Relaxed structures from a DFT study of As on Si's site at the 90° Shockley partial in Si (Fd-3m)

They can include metastable forms and reference structures, such as a clean host or a free molecule. Learned potentials proposed many of the starting structures, and made any amorphous part.

The defect in the dipole's cell (AsSi575, charge +1), relaxed in r2SCAN:
576
Lattice="18.8602 -18.9094 0.0129 21.0645 18.9094 -0.0214 0 0 15.3992" pbc="T T T"
Si 19.644 -16.147 0.018
Si 21.832 -15.346 0.019
Si 15.071 -12.986 0.014
Si 21.74 -12.989 0.014
Si 17.297 -12.2 0.017
Si 23.925 -12.16 0.012
Si 10.549 -9.862 0.016
Si 17.262 -9.834 0.013
Si 23.899 -9.819 0.009
Si 19.489 -9.051 0.012
Si 19.519 -6.69 0.012
Si 26.126 -6.699 0.001
Si 8.259 -5.884 0.01
Si 15.071 -5.895 0.005
Si 21.747 -5.902 0.008
Si 28.339 -5.934 0.023
Si 28.378 -3.589 0.031
Si 15.168 -3.529 0.004
Si 21.851 -3.542 0.009
Si 3.682 -2.758 0.02
Si 17.442 -2.755 0.005
Si 24.087 -2.753 0.001
Si 17.739 -0.406 0.013
Si 1.085 0.4 0.03
Si 19.977 0.398 -0.005
Si 20.259 2.748 0.006
Si 7.34 2.791 0.002
Si 34.018 2.78 0.016
Si 13.744 2.894 0.017
Si 29.325 3.436 0.048
Si 22.508 3.544 0.006
Si 15.953 3.605 0.007
Si 36.25 3.557 0.004
Si 29.359 5.833 0.022
Si 16.015 5.94 0.01
Si 22.616 5.902 0.004
Si 31.606 6.645 -0.001
Si 18.225 6.709 0.003
Si 24.86 6.678 0.007
Si 24.892 9.045 0.004
Si 11.643 9.062 -0.009
Si 18.248 9.056 0.005
Si 13.849 9.824 0.026
Si 20.456 9.846 -0.001
Si 27.127 9.828 0.014
Si 20.424 12.202 -0.003
Si 27.103 12.204 0.001
Si 16.02 12.936 -0.01
Si 22.632 12.992 -0.005
Si 22.539 15.351 -0.007
Si 18.111 16.109 -0.011
Si 3.351 -0.399 0.081
Si 7.63 0.428 0.072
Si 13.825 12.158 0.059
Si 30.593 -2.861 0.156
Si 13.349 0.612 0.263
Si 31.116 -0.613 0.655
Si 11.135 0.616 1.255
Si 33.302 -0.618 1.695
Si 11.72 -3.423 1.806
Si 10.578 2.867 1.76
Si 18.533 -15.34 1.945
Si 18.425 -12.984 1.94
Si 25.025 -12.959 1.923
Si 13.899 -12.251 1.94
Si 20.633 -12.196 1.937
Si 13.893 -9.858 1.93
Si 20.598 -9.84 1.933
Si 27.187 -9.819 1.907
Si 16.134 -9.06 1.94
Si 29.406 -9.096 1.927
Si 9.43 -9.041 1.943
Si 22.807 -9.042 1.935
Si 29.4 -6.775 1.934
Si 16.167 -6.684 1.941
Si 22.834 -6.692 1.933
Si 9.436 -6.636 1.93
Si 18.414 -5.906 1.938
Si 25.049 -5.91 1.926
Si 11.687 -5.823 1.869
Si 25.137 -3.559 1.928
Si 4.835 -3.536 1.949
Si 18.518 -3.542 1.94
Si 33.751 -2.906 1.933
Si 20.769 -2.751 1.931
Si 14.057 -2.7 1.909
Si 21.046 -0.399 1.913
Si 27.608 -0.432 1.885
Si 23.318 0.39 1.864
Si 37.711 0.413 1.931
Si 23.619 2.739 1.919
Si 4.077 2.761 1.934
Si 16.966 2.756 1.937
Si 32.719 3.381 1.948
Si 19.193 3.546 1.934
Si 25.912 3.491 1.916
Si 6.228 3.609 1.905
Si 12.712 3.729 1.922
Si 32.723 5.805 1.917
Si 19.296 5.901 1.93
Si 25.986 5.867 1.921
Si 12.734 6.037 1.931
Si 14.949 6.738 1.935
Si 21.521 6.697 1.929
Si 8.343 6.768 1.862
Si 28.266 9.03 1.938
Si 14.953 9.065 1.947
Si 21.555 9.056 1.927
Si 17.152 9.845 1.929
Si 23.78 9.845 1.926
Si 17.118 12.189 1.93
Si 23.756 12.209 1.924
Si 19.311 12.982 1.923
Si 25.979 13.007 1.927
Si 19.217 15.332 1.923
Si 21.4 16.139 1.916
Si 21.084 18.498 1.921
Si 16.33 -16.138 1.95
Si 31.594 -6.011 2.023
Si 27.354 -2.788 1.959
Si 7.058 -2.706 1.957
Si 14.53 -0.372 2.01
Si 4.48 0.414 2.001
Si 16.747 0.402 1.961
Si 30.372 2.643 2.032
Si 28.248 6.63 1.961
Si 31.569 -3.684 2.093
Si 6.792 -0.34 2.107
Si 29.805 0.338 2.331
Si 11.233 -0.342 3.462
Si 34.264 0.348 3.688
Si 9.468 3.683 3.695
Si 26.089 -9.071 3.84
Si 12.776 -9.03 3.847
Si 12.792 -6.63 3.825
Si 24.074 -2.759 3.849
Si 10.659 -2.648 3.754
Si 24.293 -0.405 3.824
Si 36.568 -0.425 3.792
Si 1.1 0.405 3.846
Si 26.511 0.37 3.777
Si 33.99 2.71 3.837
Si 13.685 2.783 3.828
Si 22.522 3.54 3.845
Si 36.213 3.54 3.841
Si 22.628 5.904 3.848
Si 9.45 6.007 3.764
Si 24.874 6.683 3.844
Si 24.91 9.059 3.846
Si 27.147 12.252 3.847
Si 22.621 12.983 3.846
Si 22.521 15.34 3.842
Si 18.111 16.14 3.842
Si 19.649 -16.145 3.871
Si 21.835 -15.341 3.87
Si 15.067 -13.004 3.861
Si 21.735 -12.991 3.863
Si 17.291 -12.21 3.862
Si 23.927 -12.194 3.858
Si 10.548 -9.871 3.861
Si 23.89 -9.851 3.856
Si 17.264 -9.845 3.859
Si 19.489 -9.059 3.858
Si 19.521 -6.699 3.857
Si 26.091 -6.743 3.851
Si 28.306 -6.043 3.855
Si 15.054 -5.869 3.864
Si 21.745 -5.904 3.856
Si 8.322 -5.804 3.864
Si 28.327 -3.736 3.865
Si 34.82 -3.615 3.887
Si 15.128 -3.492 3.87
Si 21.848 -3.549 3.852
Si 8.311 -3.389 3.854
Si 3.656 -2.767 3.864
Si 17.421 -2.742 3.867
Si 3.333 -0.407 3.869
Si 17.723 -0.393 3.922
Si 13.43 0.425 3.901
Si 19.995 0.397 3.872
Si 20.271 2.748 3.855
Si 26.981 2.698 3.877
Si 7.295 2.892 3.857
Si 15.901 3.554 3.857
Si 29.354 5.822 3.915
Si 15.992 5.905 3.86
Si 31.606 6.632 3.855
Si 18.207 6.688 3.853
Si 11.642 6.772 3.852
Si 18.237 9.038 3.851
Si 11.637 9.092 3.859
Si 13.855 9.814 3.878
Si 20.445 9.836 3.852
Si 27.149 9.86 3.855
Si 13.84 12.137 3.912
Si 20.415 12.192 3.85
Si 16.018 12.952 3.864
Si 30.46 -2.872 4.03
Si 29.318 3.423 3.982
Si 7.703 0.602 4.124
Si 29.904 -0.622 4.537
Si 9.906 0.607 5.124
Si 27.689 -0.616 5.524
Si 10.445 2.851 5.628
Si 11.71 -3.434 5.739
Si 33.407 -0.436 5.714
Si 37.699 0.398 5.708
Si 8.357 6.747 5.714
Si 21.103 18.508 5.743
Si 16.302 -16.152 5.789
Si 18.51 -15.354 5.793
Si 18.415 -12.995 5.79
Si 25.023 -12.945 5.796
Si 13.94 -12.203 5.785
Si 20.624 -12.206 5.789
Si 20.588 -9.851 5.786
Si 13.916 -9.827 5.771
Si 27.193 -9.83 5.76
Si 22.796 -9.06 5.78
Si 29.399 -9.067 5.795
Si 9.429 -9.049 5.789
Si 16.151 -9.046 5.782
Si 16.181 -6.679 5.778
Si 22.816 -6.713 5.782
Si 29.395 -6.745 5.803
Si 9.434 -6.647 5.785
Si 31.599 -6.005 5.845
Si 18.426 -5.904 5.781
Si 25.026 -5.944 5.776
Si 11.681 -5.831 5.763
Si 4.819 -3.552 5.78
Si 25.087 -3.609 5.778
Si 18.532 -3.546 5.779
Si 27.296 -2.899 5.769
Si 20.782 -2.75 5.779
Si 33.7 -2.797 5.786
Si 7.027 -2.709 5.771
Si 14.018 -2.695 5.818
Si 21.064 -0.401 5.791
Si 4.316 0.407 5.821
Si 16.589 0.407 5.846
Si 23.303 0.403 5.772
Si 16.954 2.75 5.785
Si 4.08 2.772 5.783
Si 23.598 2.753 5.78
Si 19.189 3.539 5.777
Si 25.872 3.528 5.781
Si 32.854 3.511 5.791
Si 6.236 3.63 5.801
Si 12.658 3.583 5.754
Si 12.702 5.928 5.763
Si 19.294 5.898 5.777
Si 25.971 5.893 5.78
Si 32.785 5.884 5.776
Si 14.915 6.694 5.785
Si 21.522 6.687 5.774
Si 28.227 6.665 5.81
Si 14.936 9.034 5.8
Si 21.555 9.047 5.774
Si 28.258 9.05 5.787
Si 17.143 9.814 5.777
Si 23.78 9.833 5.772
Si 17.121 12.156 5.774
Si 23.751 12.198 5.769
Si 19.306 12.984 5.772
Si 25.972 12.993 5.77
Si 19.219 15.341 5.769
Si 21.405 16.145 5.767
Si 31.576 -3.683 5.899
Si 6.525 -0.375 5.882
Si 14.266 -0.334 5.947
Si 30.632 2.68 5.889
Si 31.226 0.372 6.176
Si 9.812 -0.374 7.31
Si 26.774 0.332 7.54
Si 10.408 -2.681 7.596
Si 24.451 -0.411 7.64
Si 34.518 0.373 7.6
Si 9.464 3.675 7.588
Si 9.441 5.997 7.641
Si 19.643 -16.149 7.718
Si 21.83 -15.347 7.719
Si 15.073 -12.992 7.714
Si 21.739 -12.99 7.713
Si 17.295 -12.199 7.716
Si 23.924 -12.161 7.712
Si 10.55 -9.863 7.716
Si 17.263 -9.834 7.712
Si 23.899 -9.819 7.708
Si 19.489 -9.05 7.711
Si 12.785 -9.05 7.697
Si 26.106 -9.039 7.686
Si 12.815 -6.665 7.675
Si 19.519 -6.69 7.711
Si 26.126 -6.7 7.7
Si 8.259 -5.884 7.709
Si 15.071 -5.895 7.705
Si 21.747 -5.901 7.708
Si 28.338 -5.934 7.723
Si 28.382 -3.589 7.731
Si 34.809 -3.636 7.684
Si 8.185 -3.511 7.698
Si 15.168 -3.529 7.704
Si 21.852 -3.542 7.709
Si 3.681 -2.758 7.72
Si 17.442 -2.755 7.705
Si 24.087 -2.753 7.701
Si 17.739 -0.406 7.713
Si 36.724 -0.413 7.663
Si 1.082 0.398 7.729
Si 19.978 0.399 7.695
Si 20.259 2.748 7.706
Si 27.022 2.693 7.667
Si 34.018 2.708 7.713
Si 7.339 2.79 7.701
Si 13.744 2.894 7.716
Si 29.329 3.434 7.745
Si 22.509 3.544 7.706
Si 15.953 3.605 7.707
Si 36.225 3.553 7.704
Si 29.361 5.831 7.721
Si 16.015 5.94 7.709
Si 22.616 5.902 7.704
Si 31.607 6.645 7.698
Si 11.645 6.738 7.683
Si 18.225 6.71 7.703
Si 24.861 6.678 7.707
Si 24.892 9.045 7.703
Si 11.642 9.06 7.691
Si 18.247 9.056 7.705
Si 13.848 9.822 7.725
Si 20.455 9.847 7.699
Si 27.127 9.828 7.714
Si 20.423 12.202 7.696
Si 27.103 12.204 7.701
Si 16.019 12.938 7.689
Si 22.631 12.993 7.695
Si 22.538 15.352 7.693
Si 18.104 16.132 7.689
Si 3.347 -0.399 7.781
Si 7.627 0.427 7.771
Si 13.826 12.155 7.758
Si 30.595 -2.856 7.857
Si 13.348 0.612 7.962
Si 31.132 -0.612 8.359
Si 11.134 0.616 8.954
Si 33.337 -0.611 9.358
Si 11.72 -3.423 9.505
Si 10.578 2.867 9.46
Si 16.328 -16.143 9.638
Si 18.528 -15.341 9.643
Si 18.425 -12.985 9.637
Si 25.024 -12.96 9.623
Si 13.897 -12.251 9.636
Si 20.632 -12.196 9.636
Si 13.894 -9.859 9.629
Si 20.598 -9.84 9.633
Si 27.186 -9.821 9.607
Si 16.134 -9.06 9.639
Si 29.404 -9.098 9.626
Si 9.431 -9.041 9.643
Si 22.807 -9.041 9.634
Si 29.398 -6.779 9.632
Si 16.167 -6.684 9.641
Si 22.834 -6.691 9.632
Si 9.436 -6.636 9.63
Si 18.414 -5.906 9.637
Si 25.049 -5.91 9.626
Si 11.687 -5.823 9.569
Si 25.139 -3.558 9.628
Si 4.834 -3.535 9.648
Si 18.518 -3.542 9.64
Si 33.746 -2.9 9.626
Si 20.77 -2.751 9.63
Si 14.057 -2.7 9.608
Si 21.046 -0.399 9.614
Si 27.61 -0.43 9.584
Si 23.319 0.39 9.564
Si 37.711 0.406 9.61
Si 23.619 2.74 9.618
Si 4.076 2.76 9.633
Si 16.966 2.756 9.637
Si 32.729 3.389 9.625
Si 19.193 3.547 9.633
Si 25.912 3.491 9.615
Si 6.227 3.608 9.605
Si 12.712 3.729 9.621
Si 32.722 5.804 9.619
Si 19.296 5.902 9.629
Si 25.987 5.867 9.621
Si 12.734 6.036 9.631
Si 14.949 6.737 9.635
Si 21.521 6.697 9.628
Si 8.342 6.766 9.562
Si 28.266 9.03 9.637
Si 14.953 9.065 9.646
Si 21.555 9.056 9.626
Si 17.152 9.846 9.63
Si 23.78 9.845 9.626
Si 17.117 12.19 9.627
Si 23.756 12.21 9.623
Si 19.309 12.985 9.622
Si 25.979 13.008 9.626
Si 19.214 15.335 9.611
Si 21.398 16.142 9.615
Si 21.081 18.5 9.625
Si 31.591 -6.015 9.72
Si 27.356 -2.787 9.657
Si 7.058 -2.707 9.656
Si 14.529 -0.372 9.709
Si 4.477 0.414 9.701
Si 16.747 0.402 9.661
Si 30.382 2.647 9.729
Si 28.248 6.63 9.659
Si 31.574 -3.692 9.787
Si 6.79 -0.34 9.807
Si 29.807 0.341 10.018
Si 11.234 -0.342 11.162
Si 34.262 0.345 11.369
Si 9.468 3.683 11.395
Si 26.089 -9.07 11.539
Si 12.776 -9.03 11.546
Si 26.092 -6.743 11.55
Si 12.793 -6.629 11.524
Si 24.075 -2.759 11.548
Si 10.659 -2.648 11.453
Si 24.294 -0.405 11.525
Si 36.567 -0.425 11.477
Si 1.1 0.406 11.545
Si 26.513 0.37 11.476
Si 33.991 2.709 11.518
Si 13.685 2.783 11.527
Si 22.522 3.54 11.544
Si 36.213 3.54 11.53
Si 22.628 5.904 11.547
Si 9.45 6.007 11.464
Si 24.874 6.683 11.543
Si 24.91 9.059 11.545
Si 20.415 12.192 11.546
Si 27.147 12.252 11.546
Si 22.621 12.983 11.546
Si 22.521 15.34 11.539
Si 18.11 16.14 11.534
Si 19.65 -16.145 11.567
Si 21.835 -15.341 11.57
Si 15.067 -13.004 11.555
Si 21.735 -12.991 11.562
Si 17.291 -12.21 11.56
Si 23.928 -12.194 11.557
Si 10.548 -9.87 11.564
Si 23.89 -9.851 11.555
Si 17.264 -9.845 11.558
Si 19.489 -9.059 11.558
Si 19.521 -6.699 11.556
Si 28.307 -6.042 11.553
Si 15.055 -5.869 11.563
Si 21.746 -5.904 11.556
Si 8.322 -5.804 11.564
Si 28.328 -3.735 11.563
Si 34.819 -3.613 11.573
Si 15.128 -3.491 11.569
Si 21.848 -3.549 11.552
Si 8.311 -3.389 11.554
Si 3.656 -2.767 11.564
Si 17.421 -2.742 11.566
Si 3.333 -0.407 11.572
Si 17.723 -0.393 11.621
Si 13.431 0.425 11.601
Si 19.995 0.397 11.572
Si 20.271 2.748 11.555
Si 26.98 2.698 11.576
Si 7.295 2.892 11.556
Si 15.901 3.554 11.557
Si 29.354 5.824 11.615
Si 15.992 5.906 11.559
Si 31.606 6.634 11.552
Si 18.207 6.688 11.553
Si 11.642 6.772 11.552
Si 18.237 9.038 11.551
Si 11.637 9.091 11.559
Si 13.855 9.813 11.578
Si 20.445 9.836 11.551
Si 27.149 9.86 11.554
Si 13.839 12.136 11.609
Si 16.017 12.953 11.562
Si 30.463 -2.875 11.721
Si 29.315 3.425 11.672
Si 7.703 0.602 11.823
Si 29.908 -0.624 12.222
Si 9.907 0.607 12.823
Si 27.694 -0.615 13.224
Si 10.445 2.851 13.328
Si 11.71 -3.433 13.439
Si 33.368 -0.451 13.38
Si 37.699 0.405 13.386
Si 8.357 6.748 13.414
Si 21.106 18.505 13.446
Si 16.305 -16.147 13.477
Si 18.515 -15.352 13.491
Si 18.415 -12.994 13.488
Si 25.024 -12.944 13.496
Si 13.942 -12.203 13.48
Si 20.625 -12.206 13.488
Si 20.588 -9.85 13.486
Si 13.915 -9.826 13.47
Si 27.194 -9.829 13.46
Si 22.796 -9.059 13.48
Si 29.4 -9.066 13.494
Si 9.428 -9.047 13.489
Si 16.151 -9.046 13.481
Si 16.181 -6.679 13.478
Si 22.816 -6.713 13.482
Si 29.395 -6.744 13.502
Si 9.434 -6.645 13.485
Si 31.601 -6.007 13.543
Si 18.426 -5.904 13.481
Si 25.027 -5.944 13.475
Si 11.681 -5.831 13.463
Si 4.819 -3.553 13.48
Si 25.088 -3.608 13.478
Si 18.532 -3.546 13.479
Si 27.298 -2.897 13.467
Si 20.782 -2.751 13.479
Si 33.702 -2.809 13.482
Si 7.028 -2.709 13.47
Si 14.018 -2.695 13.518
Si 21.064 -0.401 13.49
Si 4.319 0.408 13.521
Si 16.589 0.407 13.545
Si 23.303 0.403 13.472
Si 16.954 2.75 13.484
Si 4.081 2.772 13.482
Si 23.598 2.753 13.48
Si 19.189 3.539 13.476
Si 25.871 3.528 13.48
Si 32.847 3.508 13.466
Si 6.237 3.63 13.5
Si 12.658 3.583 13.454
Si 12.702 5.928 13.462
Si 19.295 5.898 13.477
Si 25.97 5.894 13.479
Si 32.786 5.888 13.476
Si 14.915 6.694 13.485
Si 21.522 6.687 13.473
Si 28.226 6.666 13.509
Si 14.936 9.034 13.499
Si 21.555 9.047 13.473
Si 28.257 9.051 13.487
Si 17.143 9.814 13.477
Si 23.78 9.832 13.472
Si 17.121 12.157 13.472
Si 23.752 12.197 13.468
Si 19.307 12.981 13.471
Si 25.972 12.992 13.47
Si 19.221 15.338 13.458
Si 21.407 16.143 13.466
Si 31.572 -3.684 13.595
Si 6.527 -0.375 13.583
Si 14.266 -0.333 13.646
Si 30.622 2.688 13.586
Si 31.209 0.382 13.88
Si 9.814 -0.373 15.009
Si 26.775 0.331 15.239
Si 10.408 -2.681 15.296
Si 24.451 -0.411 15.34
As 34.526 0.374 15.299
Si 9.465 3.676 15.287
Si 9.442 5.998 15.341
Si 12.785 -9.05 15.397
Si 26.107 -9.039 15.385
Si 12.815 -6.665 15.374
Si 34.806 -3.635 15.385
Si 8.185 -3.51 15.398
Si 36.795 -0.433 15.36
Si 27.019 2.692 15.367
Si 11.646 6.74 15.382
